Relaxed point defects in Ge4Se3S (P-1)

Each is one defect in a periodic cell, named by the atoms that it adds and removes. Nearby atoms may have rearranged, and its site needn't be the most stable one. Unless it was free, the lattice is the bulk crystal's, which may come from another functional.

One Se vacancy (Ge32S8Se23, charge +2), relaxed in r2SCAN+rVV10:
63
Lattice="-11.7535 0.0057 -0.0217 3.5348 -2.9501 -10.8443 -3.7188 -11.5501 0.0062" pbc="T T T"
Ge -0.307 -13.242 -10.187
Ge -5.994 -13.339 -9.673
Ge -7.021 -7.587 -9.642
Ge -1.081 -7.658 -9.52
Ge -4.497 -4.788 -9.454
Ge -9.299 -10.655 -9.435
Ge -3.455 -10.532 -9.434
Ge 1.419 -4.818 -9.375
Se -8.481 -13.811 -9.211
Se -5.988 -10.805 -9.24
Se -9.477 -8.115 -9.236
Se -3.594 -8.005 -9.232
Se -1.104 -5.13 -9.173
Se -7.035 -5.034 -9.22
Se -2.507 -13.839 -9.082
Se -0.07 -10.949 -9.148
Se -6.554 -7.833 -7.072
S -4.037 -5.143 -7.063
Se -1.87 -2.149 -7.089
S -8.741 -11.004 -7.029
S -3.052 -10.847 -7.024
Se -0.681 -8.031 -7.004
S -9.839 -5.31 -7.029
Ge -8.312 -13.346 -6.672
Ge -0.661 -10.551 -6.655
Ge -6.437 -10.435 -6.743
Ge -9.916 -7.716 -6.72
Ge -3.996 -7.53 -6.73
Ge -7.476 -5.23 -6.717
Ge -1.685 -4.727 -6.708
Ge -3.024 -13.207 -6.58
Ge -4.35 -9.746 -4.159
Ge -10.267 -9.76 -4.138
Ge -7.929 -6.929 -4.091
Ge -2.05 -6.918 -4.125
Ge -11.289 -3.98 -4.147
Ge -5.445 -3.961 -4.136
Ge -9.014 -1.172 -4.104
Ge -3.138 -1.17 -4.083
Se -10.221 -12.304 -3.872
Se -4.334 -12.284 -3.843
S -1.991 -9.362 -3.797
S -7.885 -9.346 -3.782
Se -11.281 -6.519 -3.846
Se -5.414 -6.519 -3.804
S -8.909 -3.572 -3.808
S -3.047 -3.561 -3.774
Se -10.801 -9.367 -1.627
Se -4.954 -9.305 -1.592
Se -8.363 -6.47 -1.63
Se -2.472 -6.457 -1.62
Se -11.825 -3.596 -1.646
Se -5.954 -3.593 -1.639
Se -9.428 -0.693 -1.627
Se -3.559 -0.682 -1.634
Ge -13.304 -9.706 -1.452
Ge -7.494 -9.697 -1.414
Ge -8.475 -3.928 -1.428
Ge -2.596 -3.926 -1.392
Ge -6.064 -1.075 -1.37
Ge -10.877 -6.826 -1.341
Ge -4.978 -6.736 -1.298
Ge -0.164 -1.098 -1.342

One Se vacancy (Ge32S8Se23), relaxed in r2SCAN+rVV10:
63
Lattice="-11.7535 0.0057 -0.0217 3.5348 -2.9501 -10.8443 -3.7188 -11.5501 0.0062" pbc="T T T"
Ge -7.013 -7.695 -9.565
Ge -5.88 -13.438 -9.538
Ge -1.089 -7.696 -9.523
Ge 1.394 -4.762 -9.469
Ge -11.741 -12.906 -9.375
Ge -3.397 -10.569 -9.442
Ge -4.529 -4.803 -9.442
Se -7.072 -5.136 -9.251
Se -8.373 -13.817 -9.194
Se -2.424 -13.755 -9.222
Se -5.94 -10.899 -9.222
Ge -9.759 -10.673 -9.248
Se -9.534 -8.115 -9.234
Se -3.602 -8.033 -9.21
Se -1.149 -5.157 -9.234
S -2.822 -10.948 -7.101
Se -6.561 -7.989 -7.051
S -9.966 -5.147 -7.114
S -4.073 -5.144 -7.072
S -8.86 -10.944 -7.042
Ge -12.148 -10.669 -6.978
Se -0.638 -8.103 -7.048
Se -7.593 -2.2 -7.047
Se -1.699 -2.225 -7.045
Ge -9.915 -7.575 -6.754
Ge -7.589 -4.79 -6.779
Ge -8.799 -13.356 -6.675
Ge -2.885 -13.343 -6.736
Ge -6.464 -10.523 -6.745
Ge -4.028 -7.56 -6.718
Ge -1.674 -4.767 -6.749
Ge -7.947 -6.931 -4.167
Ge -12.73 -12.666 -4.143
Ge -10.265 -9.729 -4.136
Ge -4.352 -9.719 -4.117
Ge -2.059 -6.935 -4.1
Ge -5.448 -3.936 -4.139
Ge 0.412 -3.944 -4.106
Ge -3.125 -1.155 -4.131
Se -5.42 -6.492 -3.874
Se -10.208 -12.264 -3.811
Se -4.323 -12.269 -3.84
S -7.861 -9.342 -3.813
S -1.972 -9.344 -3.793
Se -11.303 -6.489 -3.823
S -3.06 -3.57 -3.783
S -8.954 -3.543 -3.807
Se -8.363 -6.449 -1.654
Se -10.767 -9.35 -1.631
Se -4.895 -9.34 -1.632
Se -2.509 -6.461 -1.594
Se -11.871 -3.56 -1.635
Se -5.979 -3.592 -1.645
Se -9.433 -0.663 -1.64
Se -3.546 -0.67 -1.631
Ge -13.299 -9.674 -1.435
Ge -7.42 -9.686 -1.434
Ge -5.018 -6.807 -1.373
Ge -8.502 -3.913 -1.438
Ge -2.633 -3.92 -1.399
Ge -10.858 -6.827 -1.324
Ge -6.044 -1.06 -1.313
Ge -0.182 -1.023 -1.333

One Se vacancy (Ge32S8Se23, charge +1, atomic moments summing to 0.5 μB), loosely relaxed in r2SCAN+rVV10:
63
Lattice="-11.7535 0.0057 -0.0217 3.5348 -2.9501 -10.8443 -3.7188 -11.5501 0.0062" pbc="T T T"
Ge -6.971 -7.652 -9.552
Ge -11.818 -13.385 -9.544
Ge -5.928 -13.421 -9.53
Ge -3.495 -10.536 -9.471
Ge -1.097 -7.664 -9.509
Ge -9.338 -10.596 -9.423
Ge -4.495 -4.805 -9.373
Ge 1.37 -4.814 -9.43
Se -8.417 -13.82 -9.179
Se -2.531 -13.809 -9.22
Se -6.011 -10.899 -9.226
Se -0.128 -10.899 -9.184
Se -9.465 -8.054 -9.225
Se -3.607 -8.005 -9.22
Se -7.018 -5.118 -9.223
Se -1.15 -5.135 -9.197
S -3.047 -10.908 -7.084
S -9.935 -5.182 -7.079
S -8.888 -10.921 -7.042
Se -6.551 -7.976 -7.035
Se -0.679 -7.997 -6.991
S -4.053 -5.144 -7.015
Se -7.574 -2.263 -6.976
Se -1.737 -2.205 -7.013
Ge -2.968 -13.309 -6.756
Ge -8.748 -13.321 -6.679
Ge -6.501 -10.512 -6.731
Ge -0.674 -10.516 -6.721
Ge -9.898 -7.596 -6.72
Ge -4.03 -7.575 -6.704
Ge -7.554 -4.863 -6.726
Ge -1.665 -4.754 -6.688
Ge -8.72 -1.404 -4.762
Ge -4.444 -9.671 -4.166
Ge -10.313 -9.785 -4.092
Ge -7.958 -6.943 -4.095
Ge -2.06 -6.882 -4.088
Ge -5.381 -3.977 -4.119
Ge -11.279 -3.927 -4.107
Ge -3.099 -1.158 -4.117
Se -4.271 -12.209 -3.863
S -8.87 -3.658 -3.851
Se -10.142 -12.316 -3.796
S -2.067 -9.336 -3.791
Se -11.301 -6.478 -3.797
Se -5.411 -6.521 -3.825
S -2.982 -3.565 -3.775
S -7.936 -9.358 -3.738
Se -10.957 -9.443 -1.62
Se -4.931 -9.341 -1.634
Se -8.388 -6.452 -1.6
Se -2.463 -6.438 -1.595
Se -5.881 -3.66 -1.622
Se -11.745 -3.41 -1.628
Se -3.503 -0.704 -1.591
Ge -13.503 -9.901 -1.533
Ge -7.449 -9.704 -1.377
Ge -8.437 -3.907 -1.439
Ge -2.524 -3.864 -1.393
Ge -0.01 -0.816 -1.449
Ge -10.931 -6.883 -1.299
Ge -4.981 -6.786 -1.321
Ge -6.004 -1.151 -1.254

One Se vacancy (Ge32S8Se23, charge -2), relaxed in r2SCAN+rVV10:
63
Lattice="-11.7535 0.0057 -0.0217 3.5348 -2.9501 -10.8443 -3.7188 -11.5501 0.0062" pbc="T T T"
Ge -11.622 -13.565 -9.484
Ge -1.152 -7.748 -9.521
Se -2.438 -13.891 -9.381
Ge -5.733 -13.545 -9.441
Ge -3.426 -10.645 -9.445
Ge -9.296 -10.538 -9.396
Ge 1.328 -4.907 -9.376
Ge -4.58 -4.823 -9.353
Se -0.039 -10.969 -9.256
Ge -7.051 -7.377 -9.342
Se -1.258 -5.216 -9.306
Se -5.923 -10.995 -9.186
Se -3.641 -8.121 -9.229
Se -9.499 -7.985 -9.155
Se -8.207 -13.87 -9.137
Se -7.083 -4.852 -8.818
S -2.911 -11.056 -7.116
S -8.887 -10.961 -7.053
S -10.289 -5.1 -7.054
Ge -7.561 -2.853 -7.077
Se -0.74 -8.096 -7.005
Se -6.567 -8.013 -6.953
S -4.018 -5.24 -7.039
Se -1.502 -2.338 -6.978
Ge 1.084 -1.955 -6.899
Ge -12.305 -10.642 -6.842
Ge -1.473 -4.903 -6.779
Ge -6.53 -10.567 -6.72
Ge -4.015 -7.612 -6.71
Ge -10.027 -7.412 -6.663
Ge -5.157 -1.889 -6.704
Ge -3.06 -1.281 -4.398
Ge -4.319 -9.839 -4.201
Ge -7.995 -6.9 -4.158
Ge -5.444 -3.959 -4.209
Ge -10.298 -9.732 -4.126
Ge -2.065 -6.992 -4.137
Ge -9.085 -1.163 -4.106
Ge 0.378 -3.947 -4.03
Se -10.249 -12.295 -3.881
Se -5.451 -6.522 -3.864
Se -4.235 -12.348 -3.833
S -1.964 -9.404 -3.766
S -7.915 -9.306 -3.823
Se -11.317 -6.512 -3.809
S -8.996 -3.569 -3.758
S -3.051 -3.65 -3.829
Se -3.557 -0.723 -1.788
Se -4.892 -9.4 -1.723
Se -6.001 -3.594 -1.689
Se -10.768 -9.377 -1.619
Se -8.386 -6.463 -1.629
Se -2.508 -6.481 -1.639
Se -11.88 -3.596 -1.561
Se -9.429 -0.69 -1.585
Ge -7.404 -9.773 -1.457
Ge -13.315 -9.716 -1.366
Ge -5.008 -6.878 -1.376
Ge -8.524 -3.915 -1.397
Ge -2.65 -3.927 -1.428
Ge -6.027 -1.066 -1.394
Ge -10.875 -6.856 -1.305
Ge -0.192 -1.011 -1.264

One Se vacancy (Ge32S8Se23, charge -1, atomic moments summing to 0.6 μB), loosely relaxed in r2SCAN+rVV10:
63
Lattice="-11.7535 0.0057 -0.0217 3.5348 -2.9501 -10.8443 -3.7188 -11.5501 0.0062" pbc="T T T"
Ge -11.798 -13.506 -9.683
Ge -5.799 -13.497 -9.453
Ge -1.139 -7.758 -9.511
Se -2.533 -13.89 -9.405
Ge -9.299 -10.587 -9.366
Ge -3.458 -10.633 -9.435
Ge 1.339 -4.93 -9.357
Ge -4.54 -4.817 -9.375
Ge -7.031 -7.456 -9.336
Se -1.226 -5.223 -9.293
Se -5.964 -10.966 -9.174
Se -0.07 -10.974 -9.23
Se -3.632 -8.115 -9.216
Se -8.267 -13.859 -9.111
Se -9.481 -8.023 -9.142
Se -7.043 -4.896 -8.915
Ge -7.512 -2.835 -7.349
S -2.953 -11.046 -7.093
S -8.908 -10.992 -7.017
Se -0.723 -8.097 -6.995
S -4.013 -5.223 -7.044
S -10.203 -5.092 -7.041
Se -1.532 -2.326 -6.982
Se -6.562 -8.004 -6.933
Ge 1.023 -1.937 -6.919
Ge -12.346 -10.632 -6.791
Ge -1.509 -4.895 -6.782
Ge -6.538 -10.566 -6.689
Ge -4.009 -7.607 -6.701
Ge -9.993 -7.414 -6.647
Ge -5.127 -1.933 -6.621
Ge -3.052 -1.261 -4.286
Ge -4.338 -9.825 -4.198
Ge -5.421 -3.964 -4.164
Ge -10.303 -9.724 -4.134
Ge -2.061 -6.978 -4.127
Ge -7.983 -6.9 -4.149
Ge -11.334 -3.955 -4.101
Ge -9.066 -1.155 -4.097
Se -10.243 -12.286 -3.882
Se -4.264 -12.337 -3.797
S -1.976 -9.403 -3.774
S -7.919 -9.314 -3.827
Se -11.301 -6.513 -3.815
Se -5.432 -6.511 -3.85
S -8.943 -3.567 -3.806
S -3.035 -3.646 -3.787
Se -3.557 -0.71 -1.761
Se -4.915 -9.382 -1.724
Se -5.977 -3.594 -1.672
Se -10.782 -9.372 -1.616
Se -8.377 -6.456 -1.628
Se -2.489 -6.502 -1.623
Se -11.829 -3.622 -1.59
Se -9.41 -0.694 -1.588
Ge -7.425 -9.743 -1.467
Ge -13.312 -9.71 -1.395
Ge -5.001 -6.865 -1.361
Ge -2.599 -3.954 -1.393
Ge -8.506 -3.909 -1.434
Ge -6.035 -1.068 -1.392
Ge -10.869 -6.842 -1.306
Ge -0.155 -1.065 -1.241

One Se vacancy (Ge32S8Se23, charge +2), relaxed in HSE06:
63
Lattice="-11.7535 0.0057 -0.0217 3.5348 -2.9501 -10.8443 -3.7188 -11.5501 0.0062" pbc="T T T"
Ge -0.314 -13.241 -10.188
Ge -5.992 -13.328 -9.647
Ge -7.017 -7.586 -9.629
Ge -1.08 -7.654 -9.505
Ge -4.51 -4.779 -9.457
Ge -9.292 -10.645 -9.446
Ge -3.459 -10.528 -9.432
Ge 1.411 -4.815 -9.381
Se -8.468 -13.8 -9.214
Se -0.067 -10.937 -9.166
Se -5.99 -10.797 -9.234
Se -9.469 -8.109 -9.229
Se -3.588 -8.004 -9.22
Se -1.11 -5.126 -9.174
Se -7.045 -5.04 -9.233
Se -2.518 -13.838 -9.087
Se -6.565 -7.841 -7.075
S -4.05 -5.137 -7.08
Se -1.878 -2.148 -7.088
S -8.731 -10.996 -7.047
S -3.057 -10.848 -7.032
Se -0.684 -8.027 -6.997
S -9.839 -5.32 -7.048
Ge -8.297 -13.328 -6.683
Ge -0.674 -10.541 -6.681
Ge -6.433 -10.437 -6.744
Ge -9.915 -7.716 -6.721
Ge -4.012 -7.517 -6.734
Ge -7.482 -5.254 -6.744
Ge -1.704 -4.722 -6.722
Ge -3.044 -13.198 -6.592
Ge -10.253 -9.761 -4.116
Ge -4.342 -9.747 -4.127
Ge -7.919 -6.939 -4.083
Ge -2.042 -6.922 -4.12
Ge -11.286 -3.984 -4.135
Ge -5.439 -3.97 -4.114
Ge -9.001 -1.181 -4.093
Ge -3.118 -1.173 -4.084
Se -10.211 -12.307 -3.869
Se -4.318 -12.286 -3.848
S -1.987 -9.357 -3.79
S -7.874 -9.343 -3.764
Se -11.273 -6.521 -3.844
Se -5.402 -6.53 -3.8
S -8.911 -3.574 -3.797
S -3.048 -3.558 -3.767
Se -10.802 -9.375 -1.62
Se -4.955 -9.307 -1.582
Se -8.368 -6.472 -1.63
Se -2.475 -6.46 -1.626
Se -11.827 -3.603 -1.645
Se -5.956 -3.602 -1.63
Se -9.436 -0.691 -1.634
Se -3.566 -0.685 -1.642
Ge -13.304 -9.712 -1.459
Ge -7.499 -9.707 -1.403
Ge -8.476 -3.932 -1.424
Ge -2.602 -3.929 -1.394
Ge -6.066 -1.082 -1.375
Ge -0.164 -1.104 -1.361
Ge -10.876 -6.83 -1.347
Ge -4.975 -6.734 -1.296

One Se vacancy (Ge32S8Se23), relaxed in HSE06:
63
Lattice="-11.7535 0.0057 -0.0217 3.5348 -2.9501 -10.8443 -3.7188 -11.5501 0.0062" pbc="T T T"
Ge -5.849 -13.411 -9.495
Ge -6.98 -7.698 -9.508
Ge -1.07 -7.668 -9.473
Ge -4.516 -4.803 -9.488
Ge -9.334 -10.579 -9.446
Ge -3.438 -10.58 -9.415
Ge 1.383 -4.801 -9.391
Se -8.366 -13.816 -9.274
Ge -11.522 -13.6 -9.201
Se -5.974 -10.896 -9.198
Se -9.471 -8.039 -9.212
Se -3.57 -8.045 -9.199
Se -7.038 -5.135 -9.239
Se -1.144 -5.135 -9.191
Se -2.328 -13.839 -9.098
Se -0.048 -11.049 -9.141
S -8.938 -11.004 -7.101
S -2.988 -10.932 -7.058
S -4.084 -5.155 -7.115
S -9.886 -5.115 -7.065
Se -6.562 -8.012 -7.02
Se -0.64 -8.006 -6.982
Se -1.762 -2.206 -7.011
Ge -9.259 -13.426 -6.931
Ge -7.577 -4.401 -6.888
Ge -2.951 -13.336 -6.666
Ge -6.544 -10.579 -6.712
Ge -12.353 -10.548 -6.727
Ge -4.039 -7.56 -6.719
Ge -9.854 -7.545 -6.715
Ge -1.717 -4.756 -6.728
Ge -7.915 -6.912 -4.171
Ge -10.259 -9.731 -4.141
Ge -4.365 -9.732 -4.127
Ge -2.034 -6.946 -4.148
Ge -11.317 -3.95 -4.15
Ge -5.445 -3.928 -4.098
Ge -3.102 -1.157 -4.139
Ge -9.032 -1.127 -4.116
Se -10.223 -12.283 -3.884
Se -11.272 -6.496 -3.866
Se -5.399 -6.487 -3.863
Se -4.295 -12.278 -3.849
S -1.986 -9.351 -3.777
S -7.881 -9.319 -3.804
S -3.056 -3.567 -3.785
S -8.936 -3.538 -3.824
Se -10.78 -9.368 -1.661
Se -4.895 -9.367 -1.655
Se -2.483 -6.466 -1.652
Se -8.359 -6.448 -1.679
Se -11.844 -3.586 -1.668
Se -3.566 -0.672 -1.655
Se -5.973 -3.579 -1.615
Se -9.441 -0.686 -1.641
Ge -8.498 -3.916 -1.452
Ge -13.308 -9.701 -1.414
Ge -7.412 -9.69 -1.442
Ge -10.856 -6.832 -1.373
Ge -4.979 -6.84 -1.369
Ge -2.611 -3.933 -1.424
Ge -6.065 -1.047 -1.387
Ge -0.189 -1.057 -1.333

One Se vacancy (Ge32S8Se23, charge -1, atomic moments summing to 0.5 μB), relaxed in HSE06:
63
Lattice="-11.7535 0.0057 -0.0217 3.5348 -2.9501 -10.8443 -3.7188 -11.5501 0.0062" pbc="T T T"
Ge -11.802 -13.499 -9.679
Ge -5.793 -13.496 -9.457
Ge -1.139 -7.746 -9.498
Se -2.52 -13.9 -9.385
Ge -9.299 -10.59 -9.368
Ge -3.458 -10.627 -9.433
Ge -4.544 -4.817 -9.381
Ge -7.03 -7.429 -9.319
Se -1.231 -5.216 -9.286
Ge 1.332 -4.938 -9.349
Se -5.963 -10.966 -9.174
Se -0.07 -10.974 -9.228
Se -3.629 -8.109 -9.21
Se -8.263 -13.856 -9.117
Se -9.476 -8.026 -9.15
Se -7.037 -4.859 -8.934
Ge -7.491 -2.823 -7.365
S -2.957 -11.051 -7.101
S -4.001 -5.214 -7.054
S -8.911 -11.015 -7.029
Se -0.732 -8.092 -6.994
S -10.201 -5.104 -7.046
Se -1.562 -2.322 -6.99
Se -6.565 -8.016 -6.924
Ge 0.982 -1.932 -6.911
Ge -12.359 -10.62 -6.802
Ge -1.53 -4.889 -6.785
Ge -6.55 -10.571 -6.702
Ge -4.018 -7.593 -6.707
Ge -10 -7.413 -6.673
Ge -5.097 -1.943 -6.635
Ge -3.052 -1.249 -4.258
Ge -4.333 -9.822 -4.171
Ge -10.297 -9.725 -4.131
Ge -2.051 -6.981 -4.126
Ge -7.975 -6.921 -4.14
Ge -11.331 -3.967 -4.111
Ge -5.4 -3.966 -4.139
Ge -9.055 -1.158 -4.086
Se -10.235 -12.291 -3.881
Se -4.264 -12.336 -3.791
S -1.974 -9.392 -3.76
S -7.921 -9.327 -3.815
Se -11.291 -6.52 -3.822
Se -5.426 -6.51 -3.848
S -8.954 -3.565 -3.788
S -3.023 -3.629 -3.781
Se -4.916 -9.391 -1.711
Se -5.978 -3.6 -1.666
Se -3.557 -0.708 -1.748
Se -10.782 -9.381 -1.625
Se -8.378 -6.463 -1.631
Se -2.491 -6.498 -1.634
Se -11.832 -3.622 -1.612
Se -9.42 -0.697 -1.589
Ge -7.427 -9.742 -1.462
Ge -13.308 -9.714 -1.397
Ge -4.998 -6.87 -1.364
Ge -2.6 -3.956 -1.4
Ge -8.505 -3.919 -1.43
Ge -6.035 -1.074 -1.396
Ge -10.868 -6.85 -1.321
Ge -0.164 -1.075 -1.261

One Se vacancy (Ge32S8Se23, charge -2), relaxed in HSE06:
63
Lattice="-11.7535 0.0057 -0.0217 3.5348 -2.9501 -10.8443 -3.7188 -11.5501 0.0062" pbc="T T T"
Ge -11.62 -13.555 -9.484
Ge -1.151 -7.737 -9.509
Se -2.426 -13.903 -9.367
Ge -5.736 -13.542 -9.449
Ge -3.43 -10.641 -9.444
Ge -9.295 -10.544 -9.389
Ge 1.326 -4.911 -9.368
Ge -4.592 -4.816 -9.355
Se -0.038 -10.967 -9.255
Ge -7.051 -7.348 -9.321
Se -1.257 -5.21 -9.301
Se -5.926 -10.997 -9.183
Se -3.635 -8.119 -9.222
Se -9.492 -7.987 -9.157
Se -8.208 -13.863 -9.133
Se -7.076 -4.818 -8.811
S -2.911 -11.062 -7.126
S -8.892 -10.98 -7.06
S -10.286 -5.109 -7.058
Ge -7.572 -2.817 -7.075
Se -0.749 -8.098 -7.004
S -4.007 -5.226 -7.048
Se -1.526 -2.338 -6.991
Ge -12.315 -10.636 -6.851
Se -6.567 -8.023 -6.944
Ge 1.045 -1.954 -6.898
Ge -1.493 -4.9 -6.788
Ge -6.543 -10.57 -6.73
Ge -4.024 -7.592 -6.718
Ge -10.036 -7.409 -6.683
Ge -5.154 -1.897 -6.71
Ge -3.059 -1.275 -4.379
Ge -4.314 -9.838 -4.179
Ge -5.431 -3.958 -4.188
Ge -10.294 -9.734 -4.126
Ge -2.053 -6.996 -4.134
Ge -7.98 -6.927 -4.146
Ge -9.063 -1.179 -4.111
Ge 0.387 -3.957 -4.045
Se -10.235 -12.296 -3.879
Se -5.44 -6.515 -3.861
Se -4.232 -12.346 -3.825
S -1.963 -9.396 -3.754
S -7.917 -9.326 -3.813
Se -11.304 -6.516 -3.816
S -3.046 -3.638 -3.825
S -8.999 -3.575 -3.739
Se -3.56 -0.718 -1.787
Se -4.893 -9.41 -1.714
Se -2.51 -6.478 -1.65
Se -6 -3.599 -1.688
Se -10.771 -9.391 -1.626
Se -8.382 -6.462 -1.633
Se -11.879 -3.596 -1.587
Se -9.442 -0.693 -1.601
Ge -7.408 -9.769 -1.454
Ge -13.316 -9.719 -1.368
Ge -5.003 -6.886 -1.379
Ge -8.52 -3.92 -1.39
Ge -2.647 -3.928 -1.435
Ge -6.027 -1.072 -1.397
Ge -10.865 -6.867 -1.321
Ge -0.199 -1.019 -1.275

One Ge vacancy (Ge31S8Se24), relaxed in r2SCAN+rVV10:
63
Lattice="2.1597 -11.5535 0.0174 -13.9137 11.5609 -0.0385 7.855 -26.0572 -10.81" pbc="T T T"
Ge -4.859 -19.189 -9.465
Ge -5.925 -13.435 -9.499
Ge 5.641 -27.917 -9.373
Ge 2.11 -24.981 -9.45
Ge -1.328 -22.112 -9.353
Ge 1.011 -19.209 -9.416
Ge -2.398 -16.354 -9.376
Ge 4.52 -22.117 -9.341
Se 3.105 -28.23 -9.159
Se -0.389 -25.362 -9.173
Se 5.49 -25.367 -9.182
Se -3.86 -22.443 -9.213
Se 1.998 -22.448 -9.154
Se -1.488 -19.58 -9.17
Se -4.926 -16.661 -9.161
Se 6.549 -31.138 -9.148
S 4.974 -22.49 -6.988
S -1.961 -16.705 -7.01
S 3.89 -16.715 -7.028
Se -5.514 -13.754 -7.006
Se 0.377 -13.775 -6.98
S -3.064 -10.931 -7.008
Se -6.607 -7.989 -6.966
Se 1.434 -19.54 -6.935
Ge 5.072 -24.923 -6.689
Ge 1.478 -22.094 -6.67
Ge -1.921 -19.127 -6.688
Ge 3.965 -19.122 -6.7
Ge -5.491 -16.311 -6.694
Ge 0.424 -16.332 -6.691
Ge -3.001 -13.355 -6.699
Ge -6.558 -10.536 -6.733
Ge -7.999 -6.942 -4.157
Ge -0.945 -12.693 -4.139
Ge 1.5 -9.819 -4.101
Ge -4.394 -9.734 -4.093
Ge -5.506 -3.929 -4.104
S -8.848 -3.441 -4.097
Ge -9.056 -1.037 -4.137
Ge -2.217 -6.777 -4.028
S -0.921 -15.099 -3.823
Se 1.589 -12.368 -3.811
Se -4.343 -12.287 -3.824
S -2.039 -9.22 -3.752
Se -5.509 -6.519 -3.839
Se 2.542 -18.078 -3.75
S -7.895 -9.327 -3.747
Ge 3.717 -16.141 -2.787
Se -3.585 -0.648 -1.664
Se -10.841 5.415 -1.685
Se 0.962 -9.541 -1.607
Se -2.713 -6.344 -1.557
Se -5.818 -3.688 -1.606
Se -9.426 -0.704 -1.623
Se -7.085 2.148 -1.629
Ge -3.145 -3.81 -1.454
Ge -1.6 -9.704 -1.409
Se -0.079 -3.641 -1.426
Ge -9.595 1.825 -1.403
Ge 2.02 -12.673 -1.307
Ge -5.162 -6.88 -1.346
Ge -6.05 -1.172 -1.347
Ge 0.74 -7.104 -1.211
